Relaxed structures from a DFT study of Be on Ga's site at the Ga core of the 90° Shockley partial in GaAs (F-43m)

They can include metastable forms and reference structures, such as a clean host or a free molecule. Learned potentials proposed many of the starting structures, and made any amorphous part.

The defect in the dipole's cell (As288BeGa287, charge +1), relaxed in r2SCAN:
576
Lattice="19.6274 -19.6999 0.0151 21.968 19.6999 -0.0305 0 0 16.0337" pbc="T T T"
As 20.435 -16.824 0.017
Ga 22.724 -15.992 0.02
As 15.679 -13.531 0.013
As 22.621 -13.536 0.012
Ga 18 -12.708 0.014
Ga 24.901 -12.675 0.004
As 10.98 -10.253 0.023
As 17.968 -10.248 0.007
Ga 20.287 -9.433 0.005
As 20.323 -6.974 0
Ga 29.505 -6.201 0.013
Ga 8.609 -6.109 0.019
As 29.562 -3.743 0.006
As 8.533 -3.643 0.024
Ga 3.816 -2.867 0.021
Ga 1.114 0.418 0.03
Be 14.508 0.674 0
As 35.445 2.826 0.004
As 7.624 2.889 -0.004
Ga 23.467 3.71 -0.014
Ga 37.757 3.711 -0.009
As 30.6 6.105 0.029
As 16.687 6.158 -0.008
As 23.58 6.164 -0.008
Ga 18.988 6.972 -0.012
Ga 25.911 6.979 -0.002
Ga 32.938 6.957 0
As 12.135 9.407 -0.016
As 19.014 9.423 -0.004
As 25.95 9.441 -0.003
Ga 14.43 10.205 0.02
Ga 21.314 10.257 -0.01
Ga 28.277 10.266 0.011
As 21.28 12.714 -0.011
As 28.257 12.734 -0.003
Ga 16.689 13.462 -0.013
Ga 23.584 13.541 -0.011
As 23.478 15.998 -0.018
Ga 18.851 16.797 -0.02
As 3.463 -0.415 0.095
Ga 8.006 0.426 0.088
Ga 30.585 3.619 0.082
As 14.404 12.643 0.063
Ga 31.873 -3.016 0.211
As 32.43 -0.627 0.722
As 34.724 -0.617 1.741
Ga 11.073 0.665 1.765
As 12.24 -3.59 1.878
Ga 14.662 -2.789 1.946
As 28.789 -0.475 1.942
As 15.01 -0.341 1.89
Ga 24.323 0.428 1.923
As 10.915 3.051 1.948
As 16.983 -16.816 2.014
Ga 19.287 -15.983 2.02
As 19.169 -13.531 2.015
As 26.041 -13.499 1.995
Ga 14.471 -12.745 2.018
Ga 21.474 -12.712 2.014
As 14.465 -10.262 2.011
As 21.438 -10.258 2.006
As 28.303 -10.247 1.988
Ga 30.616 -9.508 1.997
Ga 9.814 -9.397 2.032
Ga 16.8 -9.434 2.014
Ga 23.738 -9.43 2.006
As 30.606 -7.082 2.002
As 16.841 -6.964 2.013
As 23.768 -6.979 2
As 9.825 -6.905 2.022
Ga 19.178 -6.153 2.005
Ga 26.072 -6.171 1.996
Ga 12.175 -6.074 1.954
As 5.034 -3.665 2.032
As 19.304 -3.693 2.006
As 26.165 -3.715 1.99
Ga 35.107 -3.037 2.006
Ga 21.641 -2.859 1.992
Ga 28.469 -2.932 2.007
As 21.966 -0.411 1.971
Ga 17.385 0.408 1.977
Ga 39.276 0.431 1.974
As 4.241 2.875 2.01
As 17.687 2.86 1.979
As 24.631 2.874 1.978
Ga 34.155 3.573 2.008
Ga 20 3.693 1.985
Ga 27.005 3.67 1.992
Ga 6.488 3.764 1.981
Ga 13.251 3.751 1.96
As 20.117 6.148 1.993
As 27.085 6.139 1.996
As 34.1 6.074 1.996
As 13.262 6.186 1.983
Ga 29.433 6.941 2.039
Ga 8.692 7.026 1.95
Ga 15.563 6.968 1.998
Ga 22.428 6.985 1.994
As 15.574 9.406 2.018
As 22.469 9.443 1.997
As 29.46 9.429 2.015
Ga 17.865 10.231 2.001
Ga 24.785 10.271 1.999
As 17.83 12.68 2.002
As 24.764 12.733 1.996
Ga 20.115 13.519 1.994
Ga 27.083 13.571 2.003
As 20.007 15.974 1.984
Ga 22.287 16.814 1.983
As 21.964 19.272 1.991
Ga 32.891 -6.303 2.11
Ga 7.355 -2.789 2.064
Ga 4.669 0.43 2.076
As 31.707 2.772 2.135
As 32.855 -3.873 2.235
As 7.073 -0.328 2.216
Ga 31.033 0.397 2.449
As 11.755 -0.418 3.818
Ga 11.148 -2.83 3.937
As 38.08 -0.431 3.917
Ga 27.644 0.405 3.896
Ga 35.695 0.415 3.879
As 20.44 -16.823 4.023
Ga 22.729 -15.991 4.031
As 15.675 -13.543 4.017
As 22.616 -13.542 4.019
Ga 17.998 -12.717 4.017
Ga 24.904 -12.716 4.016
As 10.98 -10.265 4.029
As 17.97 -10.258 4.012
As 24.863 -10.271 4.008
Ga 27.156 -9.471 3.998
Ga 13.304 -9.394 4.009
Ga 20.289 -9.44 4.01
As 20.327 -6.983 4.004
As 27.157 -7.039 4.001
As 13.324 -6.905 3.99
Ga 29.467 -6.334 4.006
Ga 22.64 -6.153 4.001
Ga 15.675 -6.098 4.004
Ga 8.665 -6.024 4.035
As 29.461 -3.919 3.995
As 36.239 -3.77 4.029
As 22.759 -3.698 3.993
As 15.762 -3.623 3.999
As 8.676 -3.514 4.044
Ga 3.789 -2.876 4.024
Ga 25.073 -2.874 3.99
Ga 18.148 -2.849 3.998
As 3.457 -0.42 4.025
As 18.458 -0.402 4.016
As 25.344 -0.421 3.962
Ga 1.134 0.422 3.999
Ga 14.071 0.446 3.997
Ga 20.829 0.422 3.985
As 28.146 2.828 4.018
As 14.288 2.892 3.981
As 21.137 2.87 3.985
As 35.416 2.857 3.996
As 7.558 3.004 4.016
Ga 16.595 3.693 3.99
Ga 23.474 3.701 3.983
Ga 37.754 3.699 3.98
Ga 9.813 3.866 4.008
As 16.677 6.143 4.004
As 23.588 6.162 3.992
As 9.832 6.278 3.961
Ga 32.939 6.942 4.009
Ga 12.142 7.004 3.991
Ga 18.979 6.964 3.997
Ga 25.92 6.984 3.997
As 12.133 9.433 3.999
As 19.01 9.414 4.001
As 25.965 9.454 3.999
Ga 14.439 10.192 4.031
Ga 21.308 10.251 4.001
Ga 28.296 10.293 4.011
As 21.273 12.706 3.998
As 28.3 12.778 4.003
Ga 16.689 13.479 4.014
Ga 23.575 13.532 3.997
As 23.46 15.987 3.989
Ga 18.853 16.817 3.98
Ga 30.568 3.61 4.13
As 30.594 6.096 4.072
As 14.423 12.621 4.073
Ga 31.67 -3.044 4.239
Ga 8.069 0.62 4.333
As 31.154 -0.639 4.767
Ga 10.279 0.618 5.441
As 28.85 -0.623 5.755
As 34.781 -0.481 5.928
Ga 39.255 0.42 5.932
As 10.935 2.943 5.937
As 16.96 -16.825 6.019
Ga 19.271 -15.996 6.025
As 19.159 -13.54 6.025
As 26.038 -13.497 6.036
Ga 14.508 -12.704 6.022
Ga 21.466 -12.721 6.025
As 21.43 -10.266 6.017
As 14.484 -10.235 6.01
As 28.303 -10.241 6.007
Ga 30.612 -9.487 6.022
Ga 9.815 -9.402 6.033
Ga 16.813 -9.418 6.01
Ga 23.73 -9.442 6.011
As 30.606 -7.057 6.031
As 16.849 -6.955 5.997
As 23.754 -6.992 6.008
As 9.825 -6.91 6.035
Ga 26.058 -6.199 6.006
Ga 12.172 -6.068 6.017
Ga 19.184 -6.149 6.003
As 26.126 -3.754 6.003
As 4.996 -3.703 6.023
As 19.309 -3.693 5.989
As 12.225 -3.579 6.023
Ga 28.426 -3.028 5.98
Ga 21.645 -2.861 5.994
Ga 35.081 -2.945 6.016
Ga 7.297 -2.817 6.034
Ga 14.638 -2.784 6.038
As 21.959 -0.413 5.983
Ga 17.318 0.42 6.044
Ga 24.286 0.439 5.977
As 4.224 2.878 6.028
As 17.693 2.864 6.001
As 24.61 2.883 5.996
Ga 13.224 3.736 5.992
Ga 20.011 3.689 5.993
Ga 26.97 3.697 5.993
Ga 34.235 3.689 6.038
Ga 6.481 3.764 6.044
As 20.119 6.147 6
As 13.255 6.176 5.991
As 27.072 6.158 6.009
As 34.154 6.152 6.012
Ga 8.694 7.028 5.985
Ga 15.557 6.964 6.013
Ga 22.431 6.976 5.998
Ga 29.417 6.969 6.047
As 15.575 9.403 6.033
As 22.467 9.434 6.003
As 29.453 9.446 6.023
Ga 17.87 10.222 6.007
Ga 24.782 10.255 6.004
As 17.841 12.667 6.007
As 24.75 12.714 6
Ga 20.119 13.529 6
Ga 27.064 13.542 6.002
As 20.009 15.987 5.99
Ga 22.291 16.826 5.993
As 21.983 19.286 5.971
Ga 32.9 -6.291 6.087
As 6.745 -0.404 6.121
Ga 4.465 0.416 6.072
As 31.908 2.823 6.149
As 32.869 -3.857 6.168
As 14.921 -0.331 6.152
Ga 32.553 0.441 6.457
As 10.175 -0.395 7.704
Ga 10.811 -2.787 7.931
As 25.497 -0.418 7.919
Ga 27.893 0.419 7.887
Ga 35.935 0.39 7.884
As 20.427 -16.825 8.035
Ga 22.714 -15.993 8.039
As 15.679 -13.531 8.03
As 22.619 -13.536 8.031
Ga 18 -12.707 8.03
Ga 24.898 -12.674 8.026
As 10.98 -10.255 8.041
As 17.967 -10.246 8.021
As 24.876 -10.232 8.019
Ga 13.313 -9.42 8.018
Ga 20.287 -9.432 8.02
Ga 27.176 -9.423 8.009
As 20.322 -6.973 8.012
As 27.199 -6.979 8.013
As 13.355 -6.946 7.997
Ga 29.507 -6.203 8.03
Ga 8.592 -6.124 8.04
Ga 15.702 -6.139 8.009
Ga 22.639 -6.149 8.011
As 36.231 -3.793 8.003
As 8.501 -3.666 8.045
As 15.828 -3.681 7.996
As 22.76 -3.689 8.002
As 29.563 -3.745 8.023
Ga 3.808 -2.867 8.04
Ga 18.19 -2.868 8.001
Ga 25.08 -2.86 7.999
As 18.532 -0.425 7.986
As 38.234 -0.435 7.972
Ga 1.107 0.417 8.049
Ga 20.852 0.424 7.979
As 35.446 2.826 8.021
As 7.624 2.882 8.016
As 21.14 2.872 8
As 28.18 2.857 7.976
As 14.363 3.004 8.007
Ga 23.47 3.709 8
Ga 37.758 3.711 8.008
Ga 9.861 3.786 7.954
Ga 16.646 3.756 8.006
As 30.599 6.104 8.046
As 9.836 6.217 7.971
As 16.711 6.189 8.015
As 23.579 6.163 8.008
Ga 12.134 6.991 7.994
Ga 19.006 6.994 8.008
Ga 25.909 6.975 8.015
Ga 32.937 6.955 8.017
As 12.133 9.417 8.001
As 19.024 9.439 8.014
As 25.945 9.436 8.014
Ga 14.431 10.208 8.038
Ga 21.321 10.265 8.007
Ga 28.271 10.257 8.028
As 21.281 12.72 8.006
As 28.245 12.722 8.015
Ga 16.69 13.465 8.004
Ga 23.584 13.542 8.006
As 23.473 15.998 7.999
Ga 18.853 16.8 7.998
As 3.449 -0.416 8.113
Ga 7.888 0.402 8.11
Ga 30.583 3.619 8.098
As 14.405 12.646 8.081
Ga 31.874 -3.016 8.228
Ga 13.882 0.624 8.258
As 32.431 -0.626 8.739
Ga 11.653 0.619 9.34
As 34.725 -0.617 9.758
As 12.244 -3.566 9.88
Ga 24.331 0.429 9.933
As 10.972 2.94 9.926
As 16.982 -16.816 10.034
Ga 19.285 -15.983 10.04
As 19.168 -13.53 10.032
As 26.042 -13.504 10.013
Ga 14.47 -12.745 10.036
Ga 21.472 -12.711 10.032
As 14.466 -10.262 10.029
As 21.437 -10.256 10.023
As 28.302 -10.247 10.005
Ga 30.614 -9.507 10.018
Ga 9.816 -9.392 10.049
Ga 16.8 -9.433 10.028
Ga 23.737 -9.428 10.023
As 30.606 -7.08 10.022
As 16.84 -6.964 10.027
As 23.766 -6.976 10.016
As 9.83 -6.899 10.037
Ga 19.178 -6.154 10.019
Ga 26.069 -6.166 10.014
Ga 12.178 -6.051 9.966
As 19.308 -3.695 10.015
As 26.162 -3.711 10.007
Ga 35.107 -3.036 10.023
Ga 21.644 -2.857 10.005
Ga 28.468 -2.932 10.022
Ga 14.689 -2.808 9.983
As 28.785 -0.474 9.956
As 15.219 -0.398 10.035
As 21.98 -0.41 9.975
Ga 17.508 0.414 10.016
Ga 39.281 0.432 9.997
As 4.233 2.872 10.027
As 17.72 2.87 10.007
As 24.634 2.876 9.995
Ga 34.154 3.573 10.026
Ga 20.023 3.701 10.008
Ga 27.007 3.672 10.008
Ga 6.484 3.755 9.99
Ga 13.214 3.831 9.981
As 27.086 6.14 10.014
As 34.1 6.074 10.013
As 13.272 6.245 10.013
As 20.128 6.155 10.011
Ga 8.694 7.026 9.965
Ga 15.578 6.99 10.02
Ga 22.436 6.989 10.013
As 15.583 9.423 10.037
As 22.472 9.446 10.014
As 29.462 9.431 10.032
Ga 17.873 10.243 10.02
Ga 24.787 10.271 10.017
As 17.834 12.69 10.021
As 24.761 12.732 10.014
Ga 20.119 13.525 10.012
Ga 27.079 13.566 10.022
As 20.009 15.978 10.003
Ga 22.289 16.817 10.004
As 21.972 19.275 10.019
Ga 32.891 -6.302 10.128
As 5.025 -3.672 10.051
Ga 7.344 -2.798 10.092
Ga 4.643 0.426 10.104
Ga 29.434 6.943 10.056
As 31.706 2.772 10.151
As 32.855 -3.871 10.253
As 7.025 -0.345 10.252
Ga 31.03 0.397 10.464
As 11.794 -0.357 11.667
Ga 11.197 -2.746 11.942
As 38.079 -0.43 11.936
Ga 27.642 0.406 11.913
Ga 35.695 0.415 11.897
Ga 9.847 3.829 11.937
As 20.441 -16.823 12.043
Ga 22.73 -15.992 12.047
As 15.675 -13.542 12.035
As 22.617 -13.542 12.037
Ga 17.997 -12.716 12.034
Ga 24.904 -12.716 12.029
As 10.981 -10.262 12.045
As 17.969 -10.257 12.029
As 24.862 -10.271 12.025
Ga 27.155 -9.47 12.014
Ga 13.304 -9.388 12.025
Ga 20.288 -9.439 12.027
As 20.325 -6.981 12.021
As 27.155 -7.038 12.018
As 13.326 -6.897 12.003
Ga 29.466 -6.333 12.024
Ga 22.638 -6.151 12.018
Ga 15.683 -6.111 12.029
Ga 8.677 -6.006 12.047
As 29.459 -3.918 12.012
As 36.239 -3.768 12.047
As 22.758 -3.695 12.01
As 15.785 -3.645 12.029
Ga 3.793 -2.877 12.046
Ga 18.169 -2.856 12.017
Ga 25.072 -2.87 12.008
As 18.561 -0.417 12.04
As 25.341 -0.418 11.981
Ga 1.143 0.423 12.033
Ga 14.1 0.411 12.034
Ga 20.896 0.423 12.013
As 28.146 2.829 12.036
As 14.295 2.877 11.959
As 21.152 2.875 12.01
As 35.416 2.857 12.014
As 7.576 2.996 12.017
Ga 16.591 3.689 12.006
Ga 23.484 3.707 12.005
Ga 37.754 3.7 11.999
As 16.684 6.142 12.019
As 23.594 6.167 12.012
As 9.841 6.252 11.959
Ga 32.939 6.944 12.026
Ga 12.139 7.014 12.018
Ga 18.983 6.965 12.014
Ga 25.925 6.989 12.015
As 12.131 9.441 12.025
As 19.013 9.416 12.018
As 25.97 9.459 12.017
Ga 14.439 10.196 12.049
Ga 21.31 10.253 12.018
Ga 28.301 10.301 12.028
As 21.275 12.708 12.016
As 28.309 12.786 12.019
Ga 16.69 13.481 12.033
Ga 23.576 13.534 12.015
As 23.463 15.989 12.009
Ga 18.854 16.818 11.999
As 8.708 -3.496 12.052
As 3.471 -0.419 12.072
Ga 30.568 3.612 12.147
As 30.595 6.098 12.089
As 14.423 12.624 12.091
Ga 31.668 -3.043 12.256
Ga 8.071 0.608 12.329
As 31.151 -0.639 12.783
Ga 10.343 0.673 13.31
As 28.848 -0.622 13.773
As 34.778 -0.481 13.944
As 10.941 2.972 13.922
As 16.961 -16.824 14.037
Ga 19.273 -15.995 14.044
As 19.159 -13.539 14.042
As 26.043 -13.498 14.047
Ga 14.507 -12.702 14.038
Ga 21.466 -12.721 14.041
As 21.429 -10.265 14.034
As 14.484 -10.234 14.025
As 28.306 -10.249 14.018
Ga 30.611 -9.484 14.044
Ga 9.819 -9.394 14.049
Ga 16.815 -9.422 14.031
Ga 23.729 -9.44 14.027
As 16.853 -6.962 14.021
As 23.753 -6.991 14.025
As 9.835 -6.899 14.048
Ga 19.187 -6.152 14.024
Ga 26.057 -6.198 14.023
Ga 12.18 -6.047 14.028
As 26.124 -3.753 14.02
As 5.012 -3.696 14.04
As 19.316 -3.696 14.016
As 12.246 -3.555 14.031
Ga 28.424 -3.027 13.997
Ga 21.651 -2.861 14.017
Ga 35.08 -2.945 14.033
Ga 7.325 -2.824 14.039
As 21.98 -0.414 14.025
Ga 17.389 0.407 14.024
Ga 24.3 0.441 14.008
Ga 39.253 0.42 13.951
As 4.238 2.879 14.042
As 17.692 2.86 14.017
As 24.616 2.885 14.018
Ga 13.246 3.702 13.977
Ga 20.007 3.691 14.012
Ga 26.973 3.7 14.013
Ga 6.495 3.764 14.039
As 20.121 6.147 14.017
As 13.262 6.151 14.006
As 27.076 6.161 14.027
As 34.154 6.152 14.029
Ga 8.701 7.016 13.979
Ga 15.554 6.961 14.022
Ga 22.433 6.978 14.016
As 15.574 9.4 14.049
As 22.469 9.436 14.02
As 29.458 9.452 14.04
Ga 17.869 10.219 14.023
Ga 24.785 10.259 14.021
As 17.84 12.665 14.024
As 24.756 12.719 14.018
Ga 20.118 13.528 14.018
Ga 27.073 13.548 14.018
As 20.009 15.986 14.008
Ga 22.291 16.825 14.011
As 21.981 19.285 13.994
As 30.604 -7.055 14.051
Ga 32.899 -6.291 14.105
Ga 14.669 -2.781 14.061
Ga 4.513 0.422 14.109
Ga 34.234 3.69 14.055
Ga 29.42 6.973 14.065
As 32.867 -3.857 14.185
As 6.816 -0.405 14.165
As 15.012 -0.337 14.152
As 31.907 2.824 14.166
Ga 32.55 0.442 14.473
As 10.422 -0.336 15.714
As 25.502 -0.419 15.947
Ga 27.896 0.419 15.908
Ga 35.931 0.39 15.9
Ga 9.843 3.807 15.925
As 24.876 -10.232 16.033
Ga 13.313 -9.418 16.034
Ga 27.178 -9.43 16.021
As 27.199 -6.984 16.028
As 13.354 -6.943 16.011
Ga 22.64 -6.151 16.031
Ga 15.703 -6.142 16.031
As 36.229 -3.796 16.02
As 15.833 -3.685 16.023
As 22.762 -3.691 16.025
Ga 18.193 -2.866 16.024
Ga 25.081 -2.861 16.02
Ga 10.86 -2.783 15.968
As 18.52 -0.422 16.021
As 38.227 -0.438 15.986
Ga 20.844 0.423 16.013
As 14.305 2.85 15.999
As 21.135 2.87 16.018
As 28.183 2.857 15.994
Ga 16.583 3.719 16.013
As 9.837 6.23 15.983
Ga 12.144 6.977 16.002
